Relaxed structures: Im-3m Li(110) on Fm-3m TaN(100)

9 cells of Li(110) on 8 of TaN(100), with [1-1-1] along [001]; the film is strained by +3.1% and −2.8% in the plane and −0.6% along its normal. The learned potential PET-MAD placed the film on the substrate, for up to three pairs of terminations. DFT then relaxed up to 6 Å on each side of the interface, with the rest of the substrate held and the rest of the film rigid, and the same atoms of each slab alone.

The interface (Li45N48Ta48), relaxed in r2SCAN+rVV10:
141
Lattice="6.2063 6.2063 0 -6.2063 6.2063 0 0 0 35.84" pbc="T T F"
N -0.277 3.003 6.574
N 2.826 3.003 6.574
N -3.381 6.106 6.574
N -0.277 6.106 6.574
N 2.826 6.106 6.574
N 5.929 6.106 6.574
N -0.277 9.209 6.574
N 2.826 9.209 6.574
Ta 1.272 1.448 6.935
Ta -1.831 4.551 6.935
Ta 1.272 4.551 6.935
Ta 4.376 4.551 6.935
Ta -1.831 7.654 6.935
Ta 1.272 7.654 6.935
Ta 4.376 7.654 6.935
Ta 1.272 10.757 6.935
Ta -0.238 3.025 8.86
Ta 2.865 3.025 8.86
Ta -3.341 6.128 8.86
Ta -0.238 6.128 8.86
Ta 2.865 6.128 8.86
Ta 5.969 6.128 8.86
Ta -0.238 9.231 8.86
Ta 2.865 9.231 8.86
N 1.314 1.476 9.112
N -1.789 4.58 9.112
N 1.314 4.58 9.112
N 4.418 4.579 9.112
N -1.789 7.683 9.112
N 1.314 7.683 9.112
N 4.418 7.683 9.112
N 1.314 10.786 9.112
N -0.301 3.011 11.115
N 2.802 3.011 11.115
N -3.404 6.114 11.115
N -0.301 6.114 11.115
N 2.802 6.114 11.115
N 5.905 6.114 11.115
N -0.301 9.217 11.115
N 2.802 9.217 11.115
Ta 1.259 1.462 11.326
Ta -1.844 4.565 11.326
Ta 1.259 4.565 11.326
Ta 4.362 4.565 11.326
Ta -1.844 7.668 11.326
Ta 1.259 7.668 11.326
Ta 4.362 7.668 11.326
Ta 1.259 10.771 11.326
Ta -0.042 3.113 13.308
Ta -0.008 6.135 13.296
Ta -3.138 6.219 13.304
Ta 3.067 6.226 13.303
Ta -3.102 9.226 13.287
Ta 3.104 9.23 13.288
Ta -0.035 9.321 13.305
Ta -0.005 12.341 13.293
N 1.558 4.607 13.546
N 4.584 4.636 13.543
N 1.483 1.531 13.56
N -1.621 4.635 13.565
N -1.543 7.708 13.578
N 1.48 7.74 13.562
N 4.658 7.709 13.59
N 1.555 10.815 13.567
N -3.132 9.208 15.548
N -0.154 3.124 15.569
N -0.039 6.109 15.585
N -3.257 6.23 15.564
N 2.936 6.223 15.56
N 3.058 9.213 15.562
N -0.157 9.332 15.568
N -0.046 12.323 15.578
Ta 1.51 4.551 15.741
Ta 1.411 1.577 15.78
Ta -1.718 4.662 15.789
Ta 4.479 4.662 15.756
Ta -1.604 7.665 15.787
Ta 4.591 7.673 15.797
Ta 1.4 7.777 15.787
Ta 1.508 10.768 15.769
Ta -0.067 2.999 17.735
Ta 2.99 3.071 17.727
Ta -3.113 6.13 17.739
Ta 3.112 6.189 17.729
Ta 6.1 6.232 17.743
Ta -0.03 9.215 17.746
Ta 3.016 9.302 17.743
Ta -0.121 6.218 17.775
N 1.458 4.653 17.909
N -1.594 10.794 17.94
N -1.592 4.582 18.024
N -4.696 7.689 18.009
N 1.521 7.695 18.007
N -1.657 7.755 18.018
N 1.455 10.856 17.983
N 4.564 7.759 18.086
Li 1.527 4.663 19.839
Li 1.528 1.555 19.938
Li 4.532 4.54 19.864
Li -1.723 7.745 19.938
Li 1.569 7.735 19.944
Li 1.374 10.941 19.937
Li -1.586 4.514 19.982
Li 4.607 7.665 20.023
Li -0.021 6.326 21.88
Li -0.235 8.912 22.011
Li 0.375 3.728 22.197
Li -2.65 5.978 22.203
Li 2.712 6.183 22.198
Li -3.042 9.25 22.181
Li 2.276 9.731 22.247
Li -0.764 11.557 22.28
Li -5.116 7.082 22.481
Li -1.677 2.167 22.572
Li 0.809 2.588 24.706
Li -1.949 3.967 24.706
Li 2.878 4.657 24.706
Li -4.707 5.346 24.706
Li 0.12 6.036 24.706
Li 4.947 6.725 24.706
Li -2.639 7.415 24.706
Li 2.188 8.105 24.706
Li -0.57 9.484 24.706
Li -1.604 2.245 27.109
Li 0.465 4.313 27.109
Li -2.293 5.693 27.109
Li 2.534 6.382 27.109
Li -5.051 7.072 27.109
Li -0.224 7.761 27.109
Li -2.983 9.14 27.109
Li 1.844 9.83 27.109
Li -0.914 11.209 27.109
Li 0.805 2.59 29.457
Li -1.953 3.969 29.457
Li 2.874 4.659 29.457
Li -4.711 5.348 29.457
Li 0.116 6.038 29.457
Li 4.943 6.728 29.457
Li -2.643 7.417 29.457
Li 2.184 8.107 29.457
Li -0.574 9.486 29.457

The strained slab of Im-3m Li(110) alone (Li45), relaxed in r2SCAN+rVV10:
45
Lattice="6.2063 6.2063 0 -6.2063 6.2063 0 0 0 23.04" pbc="T T F"
Li 0.8 2.545 6.772
Li -1.958 3.925 6.772
Li 2.869 4.614 6.772
Li -4.716 5.304 6.772
Li 0.111 5.993 6.772
Li 4.938 6.683 6.772
Li -2.647 7.372 6.772
Li 2.18 8.062 6.772
Li -0.579 9.441 6.772
Li -1.607 2.2 9.118
Li 0.462 4.269 9.118
Li -2.296 5.648 9.118
Li 2.531 6.338 9.118
Li -5.055 7.027 9.118
Li -0.228 7.717 9.118
Li -2.986 9.096 9.118
Li 1.841 9.786 9.118
Li -0.917 11.165 9.118
Li 0.805 2.542 11.517
Li -1.953 3.922 11.517
Li 2.874 4.611 11.517
Li -4.711 5.301 11.517
Li 0.116 5.99 11.517
Li 4.943 6.68 11.517
Li -2.643 7.37 11.517
Li 2.185 8.059 11.517
Li -0.574 9.438 11.517
Li -1.607 2.199 13.92
Li 0.461 4.268 13.92
Li -2.297 5.647 13.92
Li 2.53 6.337 13.92
Li -5.055 7.026 13.92
Li -0.228 7.716 13.92
Li -2.987 9.095 13.92
Li 1.841 9.785 13.92
Li -0.918 11.164 13.92
Li 0.801 2.545 16.268
Li -1.957 3.924 16.268
Li 2.87 4.613 16.268
Li -4.715 5.303 16.268
Li 0.112 5.993 16.268
Li 4.939 6.682 16.268
Li -2.646 7.372 16.268
Li 2.181 8.061 16.268
Li -0.578 9.441 16.268
